Relaxed structures: P63/mmc ZrNi3(10-11) on Im-3m W(110)

2 cells of ZrNi3(10-11) on 9 of W(110), with [1-210] along [1-13]; the film is strained by +0.9% and −3.7% in the plane and +1.6% along its normal. The learned potential PET-MAD placed the film on the substrate, for up to three pairs of terminations. DFT then relaxed up to 6 Å on each side of the interface, with the rest of the substrate held and the rest of the film rigid, and the same atoms of each slab alone.

The interface (48 Ni, 54 W and 16 Zr atoms), relaxed in r2SCAN+rVV10:
118
Lattice="0.9119 5.1584 0 -11.8545 2.5792 0 0 0 38.4" pbc="T T F"
W -4.558 1.292 7.035
W -1.823 1.292 7.035
W -10.942 3.872 7.035
W -8.206 3.872 7.035
W -5.47 3.872 7.035
W -2.735 3.871 7.035
W 0.001 3.872 7.035
W -9.118 6.451 7.035
W -6.382 6.451 7.035
W 0.001 0.001 9.185
W -9.118 2.58 9.185
W -6.382 2.58 9.185
W -3.646 2.58 9.185
W -0.911 2.58 9.185
W -10.029 5.16 9.185
W -7.294 5.16 9.185
W -4.558 5.16 9.185
W -1.822 5.16 9.185
W -4.559 1.29 11.414
W -1.824 1.29 11.414
W -10.943 3.869 11.414
W -8.207 3.869 11.414
W -5.471 3.869 11.414
W -2.736 3.869 11.414
W 0 3.869 11.414
W -9.119 6.448 11.414
W -6.383 6.448 11.414
W -11.851 2.583 13.645
W -9.114 2.586 13.647
W -0.917 2.579 13.647
W -10.029 5.169 13.644
W -6.382 2.58 13.652
W -3.655 2.576 13.654
W -7.288 5.161 13.652
W -4.557 5.155 13.652
W -1.825 5.152 13.653
W -4.555 1.266 15.895
W -1.844 1.278 15.876
W -10.933 3.894 15.864
W -8.206 3.902 15.889
W -5.471 3.863 15.896
W -2.739 3.85 15.901
W -0.008 3.866 15.878
W -6.38 6.441 15.886
W -9.093 6.468 15.877
W -11.84 2.619 18.002
W -6.434 2.585 18.029
W -0.947 2.559 18.076
W -9.094 2.666 18.088
W -4.525 5.084 18.098
W -9.979 5.264 18.109
W -3.67 2.468 18.169
W -1.797 5.111 18.168
W -7.285 5.212 18.236
Ni 0.114 3.886 19.805
Ni -11.178 3.969 19.84
Ni -5.611 3.806 19.965
Ni -5.313 6.388 20.032
Ni -8.887 4.163 20.221
Ni -8.922 6.893 20.209
Ni -3.125 3.521 20.262
Ni -2.919 5.862 20.29
Zr -1.516 1.515 21.149
Ni -7.55 2.727 21.535
Zr -7.034 5.335 21.508
Ni -1.284 4.187 21.588
Ni -4.449 4.861 21.93
Zr -10.523 5.872 21.949
Zr -4.964 2.316 22.016
Ni -10.853 3.268 22
Ni -2.823 3.197 23.015
Ni -8.798 4.212 23.001
Ni -2.388 5.69 22.99
Ni -8.335 6.957 23.027
Ni -0.511 2.595 23.519
Ni -0.043 5.055 23.508
Ni -6.433 3.767 23.601
Ni -5.938 6.525 23.604
Zr -10.64 3.426 24.629
Zr -4.223 4.746 24.597
Ni -10.27 6.018 24.639
Ni -4.763 2.179 24.686
Ni -1.705 4.149 25.048
Zr -2.261 1.582 25.134
Ni -8.122 2.851 25.082
Zr -7.732 5.451 25.134
Ni -0.075 2.551 26.169
Ni -6.02 3.662 26.151
Ni 0.363 4.952 26.151
Ni -5.547 6.42 26.169
Ni -3.666 3.142 26.742
Ni -9.137 7.011 26.742
Ni -9.568 4.622 26.758
Ni -3.184 5.912 26.758
Zr -7.852 2.825 27.744
Zr -1.469 4.115 27.744
Ni -2.009 1.555 27.825
Ni -7.481 5.424 27.825
Ni -5.342 2.249 28.28
Zr -11.361 3.558 28.25
Zr -4.978 4.848 28.25
Ni -10.813 6.118 28.28
Ni -3.254 3.068 29.32
Ni -9.16 4.511 29.331
Ni -2.777 5.801 29.331
Ni -8.726 6.936 29.32
Ni -0.85 2.599 29.897
Ni -6.789 3.926 29.923
Ni -0.405 5.215 29.923
Ni -6.322 6.468 29.897
Ni -11.106 3.511 30.793
Ni -4.722 4.8 30.793
Zr -5.044 2.188 30.962
Zr -10.516 6.057 30.962
Ni -2.523 1.65 31.232
Ni -7.994 5.518 31.232
Zr -8.686 2.981 31.385
Zr -2.303 4.27 31.385

The strained slab of P63/mmc ZrNi3(10-11) alone (48 Ni and 16 Zr atoms), relaxed in r2SCAN+rVV10:
64
Lattice="0.9119 5.1584 0 -11.8545 2.5792 0 0 0 25.6" pbc="T T F"
Ni 0.369 2.443 7.095
Ni -5.591 3.705 7.114
Ni 0.792 4.994 7.114
Ni -5.102 6.312 7.095
Ni -3.228 3.262 7.616
Ni -9.189 4.349 7.598
Ni -2.806 5.638 7.598
Ni -8.699 7.131 7.616
Zr -1.517 1.489 8.525
Ni -7.509 2.79 8.531
Ni -1.126 4.08 8.531
Zr -6.988 5.358 8.525
Ni -10.905 3.488 9.044
Ni -4.522 4.778 9.044
Zr -4.991 2.201 9.125
Zr -10.462 6.07 9.125
Ni -2.806 3.185 10.116
Ni -8.771 4.274 10.094
Ni -2.388 5.564 10.094
Ni -8.277 7.054 10.116
Ni -0.481 2.645 10.7
Ni -6.436 3.777 10.676
Ni -0.053 5.067 10.676
Ni -5.952 6.514 10.7
Zr -10.631 3.451 11.706
Zr -4.248 4.741 11.706
Ni -4.782 2.179 11.8
Ni -10.253 6.048 11.8
Zr -2.271 1.597 12.238
Ni -8.12 2.872 12.175
Ni -1.737 4.161 12.175
Zr -7.742 5.466 12.238
Ni -0.085 2.566 13.273
Ni -6.03 3.677 13.256
Ni 0.353 4.966 13.256
Ni -5.557 6.435 13.273
Ni -3.676 3.157 13.847
Ni -9.148 7.026 13.847
Ni -9.578 4.637 13.862
Ni -3.195 5.927 13.862
Zr -7.863 2.84 14.849
Zr -1.479 4.129 14.849
Ni -2.02 1.57 14.929
Ni -7.491 5.438 14.929
Ni -5.352 2.264 15.385
Zr -11.372 3.573 15.355
Zr -4.989 4.862 15.355
Ni -10.823 6.133 15.385
Ni -3.265 3.082 16.425
Ni -9.171 4.526 16.435
Ni -2.787 5.816 16.435
Ni -8.736 6.951 16.425
Ni -0.861 2.614 17.002
Ni -6.799 3.94 17.027
Ni -0.415 5.23 17.027
Ni -6.332 6.483 17.002
Ni -11.116 3.525 17.898
Ni -4.733 4.815 17.898
Zr -5.054 2.203 18.067
Zr -10.526 6.072 18.067
Ni -2.533 1.664 18.336
Ni -8.004 5.533 18.336
Zr -8.696 2.995 18.489
Zr -2.313 4.285 18.489

The interface (48 Ni, 54 W and 16 Zr atoms), relaxed in r2SCAN+rVV10:
118
Lattice="0.9119 5.1584 0 -11.8545 2.5792 0 0 0 38.4" pbc="T T F"
W -4.558 1.292 6.897
W -1.823 1.292 6.897
W -10.942 3.872 6.897
W -8.206 3.872 6.897
W -5.47 3.872 6.897
W -2.735 3.871 6.897
W 0.001 3.872 6.897
W -9.118 6.451 6.897
W -6.382 6.451 6.897
W 0.001 0.001 9.048
W -9.118 2.58 9.048
W -6.382 2.58 9.048
W -3.646 2.58 9.048
W -0.911 2.58 9.048
W -10.029 5.16 9.048
W -7.294 5.16 9.048
W -4.558 5.16 9.048
W -1.822 5.16 9.048
W -4.559 1.29 11.276
W -1.824 1.29 11.276
W -10.943 3.869 11.276
W -8.207 3.869 11.276
W -5.471 3.869 11.276
W -2.736 3.869 11.276
W 0 3.869 11.276
W -9.119 6.448 11.276
W -6.383 6.448 11.276
W -11.851 2.584 13.493
W -9.108 2.575 13.516
W -6.379 2.569 13.516
W -3.649 2.584 13.512
W -0.912 2.584 13.507
W -7.288 5.15 13.514
W -10.027 5.164 13.507
W -4.559 5.154 13.521
W -1.822 5.165 13.508
W -1.832 1.306 15.737
W -10.92 3.882 15.711
W -0.011 3.894 15.719
W -9.092 6.449 15.742
W -4.535 1.282 15.758
W -8.199 3.849 15.76
W -5.468 3.855 15.754
W -2.73 3.879 15.762
W -6.396 6.419 15.772
W -11.814 2.637 17.821
W -6.422 2.492 17.907
W -0.915 2.664 17.921
W -10.029 5.135 17.878
W -3.567 2.65 17.985
W -7.363 5.087 18.027
W -4.468 5.139 17.953
W -9.145 2.542 18.147
W -1.797 5.209 18.13
Ni 0.189 1.534 19.799
Ni -5.815 3.627 19.831
Ni 0.526 4.111 19.811
Ni -5.71 5.939 19.846
Ni -3.679 4.168 20.48
Zr -4.16 1.503 20.554
Zr -9.382 5.214 20.64
Ni -10.179 2.631 20.779
Ni -1.675 0.694 21.099
Zr -1.37 3.286 21.088
Zr -7.704 2.37 21.207
Ni -7.088 4.846 21.396
Ni -5.379 3.182 22.227
Ni -11.405 4.192 22.226
Ni -4.969 5.617 22.206
Ni -10.951 6.875 22.242
Ni -2.657 4.984 22.699
Ni -3.092 2.56 22.761
Ni -9.05 3.728 22.84
Ni -8.543 6.465 22.835
Zr -1.388 0.775 23.799
Ni -7.359 2.119 23.888
Ni -1.021 3.378 23.851
Zr -6.81 4.679 23.902
Zr -4.846 1.532 24.349
Ni -10.732 2.795 24.297
Ni -4.289 4.097 24.267
Zr -10.357 5.398 24.357
Ni -2.68 2.495 25.391
Ni -8.624 3.606 25.373
Ni -2.241 4.895 25.373
Ni -8.151 6.363 25.391
Ni -0.314 1.982 25.975
Ni -6.258 3.094 25.958
Ni 0.125 4.383 25.958
Ni -5.785 5.85 25.975
Zr -10.46 2.771 26.974
Zr -4.077 4.061 26.974
Ni -4.613 1.5 27.057
Ni -10.085 5.368 27.057
Zr -2.099 0.923 27.483
Ni -7.94 2.195 27.477
Ni -1.557 3.485 27.477
Zr -7.57 4.792 27.483
Ni -5.856 3.014 28.541
Ni 0.528 4.304 28.541
Ni 0.09 1.872 28.554
Ni -5.382 5.74 28.554
Ni -3.453 2.549 29.062
Ni -9.383 3.873 29.075
Ni -2.999 5.163 29.075
Ni -8.925 6.418 29.062
Ni -1.85 0.895 30.099
Ni -7.321 4.764 30.099
Zr -7.633 2.15 30.227
Zr -1.25 3.439 30.227
Ni -5.096 1.57 30.476
Ni -10.567 5.438 30.476
Zr -11.258 2.904 30.678
Zr -4.875 4.194 30.678
Ni -3.141 2.438 31.535
Ni -9.046 3.856 31.535
Ni -2.663 5.146 31.535
Ni -8.612 6.307 31.535

The strained slab of P63/mmc ZrNi3(10-11) alone (48 Ni and 16 Zr atoms), relaxed in r2SCAN+rVV10:
64
Lattice="0.9119 5.1584 0 -11.8545 2.5792 0 0 0 25.6" pbc="T T F"
Ni 0.127 1.723 6.949
Ni -5.766 3.196 6.949
Ni 0.617 4.486 6.949
Ni -5.344 5.592 6.949
Zr -4.02 1.403 7.747
Zr -9.491 5.272 7.747
Ni -10.162 2.74 7.972
Ni -3.779 4.029 7.972
Zr -7.656 2.153 8.257
Zr -1.273 3.443 8.257
Ni -1.624 0.837 8.369
Ni -7.095 4.706 8.369
Ni -5.45 3.06 9.395
Ni -11.373 4.288 9.38
Ni -4.99 5.578 9.38
Ni -10.921 6.929 9.395
Ni -3.056 2.573 9.919
Ni -9 3.724 9.91
Ni -2.617 5.014 9.91
Ni -8.527 6.442 9.919
Zr -1.352 0.81 10.986
Ni -7.361 2.115 10.988
Ni -0.978 3.404 10.988
Zr -6.823 4.679 10.986
Ni -10.688 2.807 11.395
Ni -4.305 4.097 11.395
Zr -4.843 1.535 11.491
Zr -10.315 5.404 11.491
Ni -2.663 2.504 12.519
Ni -8.607 3.615 12.501
Ni -2.224 4.904 12.501
Ni -8.134 6.372 12.519
Ni -0.297 1.991 13.103
Ni -6.242 3.103 13.086
Ni 0.142 4.392 13.086
Ni -5.769 5.859 13.103
Zr -10.443 2.78 14.102
Zr -4.06 4.07 14.102
Ni -4.596 1.508 14.185
Ni -10.068 5.377 14.185
Zr -2.082 0.932 14.611
Ni -7.923 2.204 14.605
Ni -1.54 3.494 14.605
Zr -7.553 4.801 14.611
Ni 0.107 1.881 15.682
Ni -5.839 3.023 15.669
Ni 0.544 4.313 15.669
Ni -5.365 5.749 15.682
Ni -3.436 2.558 16.19
Ni -9.366 3.882 16.203
Ni -2.983 5.172 16.203
Ni -8.908 6.427 16.19
Ni -1.833 0.904 17.227
Ni -7.304 4.773 17.227
Zr -7.616 2.159 17.355
Zr -1.233 3.448 17.355
Ni -5.079 1.579 17.604
Ni -10.55 5.447 17.604
Zr -11.241 2.913 17.806
Zr -4.858 4.203 17.806
Ni -3.124 2.447 18.662
Ni -9.029 3.865 18.663
Ni -2.646 5.155 18.663
Ni -8.595 6.316 18.662

The interface (48 Ni, 54 W and 16 Zr atoms), relaxed in r2SCAN+rVV10:
118
Lattice="0.9119 5.1584 0 -11.8545 2.5792 0 0 0 38.4" pbc="T T F"
W -4.558 1.292 6.848
W -1.823 1.292 6.848
W -10.942 3.872 6.848
W -8.206 3.872 6.848
W -5.47 3.872 6.848
W -2.735 3.871 6.848
W 0.001 3.872 6.848
W -9.118 6.451 6.848
W -6.382 6.451 6.848
W 0.001 0.001 8.999
W -9.118 2.58 8.999
W -6.382 2.58 8.999
W -3.646 2.58 8.999
W -0.911 2.58 8.999
W -10.029 5.16 8.999
W -7.294 5.16 8.999
W -4.558 5.16 8.999
W -1.822 5.16 8.999
W -4.559 1.29 11.227
W -1.824 1.29 11.227
W -10.943 3.869 11.227
W -8.207 3.869 11.227
W -5.471 3.869 11.227
W -2.736 3.869 11.227
W 0 3.869 11.227
W -9.119 6.448 11.227
W -6.383 6.448 11.227
W -0.006 0.002 13.465
W -9.124 2.58 13.464
W -6.381 2.583 13.457
W -3.638 2.588 13.465
W -0.909 2.585 13.464
W -10.033 5.156 13.458
W -7.296 5.163 13.461
W -4.557 5.163 13.464
W -1.821 5.171 13.459
W -4.548 1.327 15.686
W -1.819 1.307 15.726
W -8.21 3.849 15.679
W -10.952 3.863 15.707
W -5.461 3.894 15.69
W -2.725 3.885 15.703
W -0.001 3.875 15.699
W -9.122 6.448 15.699
W -6.386 6.452 15.696
W -10.049 5.064 17.849
W -9.161 2.504 17.927
W -6.355 2.627 17.892
W -3.573 2.717 17.925
W -7.358 5.091 17.889
W -4.526 5.244 17.882
W -1.813 5.256 17.905
W -0.869 2.631 17.967
W 0.882 5.146 17.974
Ni -6.426 6.228 19.703
Ni -1.702 1.338 19.954
Ni -10.801 3.689 20.007
Ni -4.574 4.377 20.2
Zr -4.592 1.745 20.31
Zr -9.693 6.195 20.307
Zr -8.031 3.387 20.497
Zr -1.859 4.026 20.549
Ni -0.097 2.436 21.591
Ni 0.399 5.118 21.576
Ni -5.612 6.187 21.841
Ni -6.002 3.676 21.9
Ni -10.006 2.198 22.341
Ni -3.673 3.23 22.329
Ni -9.654 4.462 22.27
Ni -3.282 5.52 22.335
Zr -1.96 1.476 23.176
Ni -7.934 2.853 23.318
Ni -1.554 4.061 23.286
Zr -7.479 5.421 23.277
Ni -11.359 3.573 23.762
Ni -4.96 4.76 23.85
Zr -10.919 6.155 23.803
Zr -5.421 2.169 23.903
Ni -3.229 3.171 24.833
Ni -9.224 4.337 24.816
Ni -2.791 5.562 24.819
Ni -8.73 7.097 24.846
Ni -0.914 2.681 25.431
Ni -6.858 3.793 25.414
Ni -0.475 5.083 25.414
Ni -6.385 6.55 25.431
Zr -11.056 3.472 26.448
Zr -4.672 4.761 26.448
Ni -5.202 2.2 26.51
Ni -10.673 6.069 26.51
Ni -8.541 2.891 26.882
Ni -2.157 4.181 26.882
Zr -2.696 1.621 26.974
Zr -8.168 5.489 26.974
Ni -0.504 2.584 28.003
Ni -6.453 3.713 27.98
Ni -0.07 5.003 27.98
Ni -5.976 6.453 28.003
Ni -4.127 3.184 28.555
Ni -10.023 4.669 28.572
Ni -3.64 5.959 28.572
Ni -9.598 7.053 28.555
Ni -2.434 1.59 29.638
Zr -8.326 2.874 29.555
Zr -1.942 4.163 29.555
Ni -7.905 5.458 29.638
Ni -5.783 2.287 30.131
Ni 0.6 3.577 30.131
Zr 0.074 1.005 30.173
Zr -5.398 4.874 30.173
Ni -3.676 3.108 31.087
Ni -9.578 4.577 31.1
Ni -3.194 5.867 31.1
Ni -9.147 6.977 31.087
Ni -1.309 2.692 31.55
Ni -7.28 3.878 31.576
Ni -0.897 5.168 31.576
Ni -6.78 6.561 31.55

The strained slab of P63/mmc ZrNi3(10-11) alone (48 Ni and 16 Zr atoms), relaxed in r2SCAN+rVV10:
64
Lattice="0.9119 5.1584 0 -11.8545 2.5792 0 0 0 25.6" pbc="T T F"
Zr -4.664 2.144 7.082
Zr -10.136 6.013 7.082
Ni -10.756 3.461 7.204
Ni -4.372 4.75 7.203
Zr -8.276 2.923 7.54
Zr -1.893 4.212 7.54
Ni -2.216 1.603 7.721
Ni -7.687 5.472 7.721
Ni -0.137 2.452 8.554
Ni -6.064 3.827 8.58
Ni 0.319 5.116 8.58
Ni -5.608 6.321 8.554
Ni -3.681 3.318 9.159
Ni -9.629 4.478 9.152
Ni -3.246 5.768 9.152
Ni -9.153 7.187 9.159
Ni -7.983 2.867 10.2
Ni -1.601 4.157 10.2
Zr -1.96 1.555 10.251
Zr -7.431 5.424 10.251
Zr -5.467 2.285 10.74
Ni -11.301 3.553 10.651
Ni -4.918 4.843 10.651
Zr -10.939 6.154 10.74
Ni -9.226 4.362 11.736
Ni -2.843 5.651 11.736
Ni -3.271 3.255 11.75
Ni -8.742 7.123 11.75
Ni -0.916 2.734 12.346
Ni -6.86 3.846 12.329
Ni -0.477 5.136 12.329
Ni -6.387 6.603 12.346
Ni -5.204 2.253 13.426
Zr -11.058 3.525 13.363
Zr -4.675 4.815 13.363
Ni -10.676 6.122 13.426
Ni -8.543 2.945 13.797
Ni -2.16 4.234 13.797
Zr -2.699 1.674 13.889
Zr -8.17 5.543 13.889
Ni -0.507 2.637 14.918
Ni -6.455 3.767 14.895
Ni -0.072 5.056 14.895
Ni -5.978 6.506 14.918
Ni -4.129 3.237 15.47
Ni -10.026 4.723 15.487
Ni -3.642 6.012 15.487
Ni -9.6 7.106 15.47
Zr -8.328 2.927 16.47
Zr -1.945 4.216 16.47
Ni -2.436 1.643 16.554
Ni -7.908 5.512 16.554
Ni -5.786 2.341 17.046
Ni 0.598 3.63 17.046
Zr 0.071 1.059 17.088
Zr -5.4 4.928 17.088
Ni -3.678 3.162 18.002
Ni -9.58 4.631 18.016
Ni -3.197 5.92 18.016
Ni -9.149 7.03 18.002
Ni -1.311 2.745 18.466
Ni -7.283 3.932 18.491
Ni -0.9 5.221 18.491
Ni -6.783 6.614 18.466
